Relaxed crystal structures

K2VO(P2O7) (P4bm), relaxed in r2SCAN+U:
{"group": "P4bm", "cell": {"a": 8.324, "c": 5.363}, "sites": [["K", "4c", 0.1716, 0.6716, 0], ["V", "2a", 0, 0, 0.4729], ["P", "4c", 0.3717, 0.8717, 0.4839], ["O", "2a", 0, 0, 0.7693], ["O", "2b", 0.5, 0, 0.3721], ["O", "4c", 0.3738, 0.8738, 0.7612], ["O", "8d", 0.0757, 0.2138, 0.3619]]}
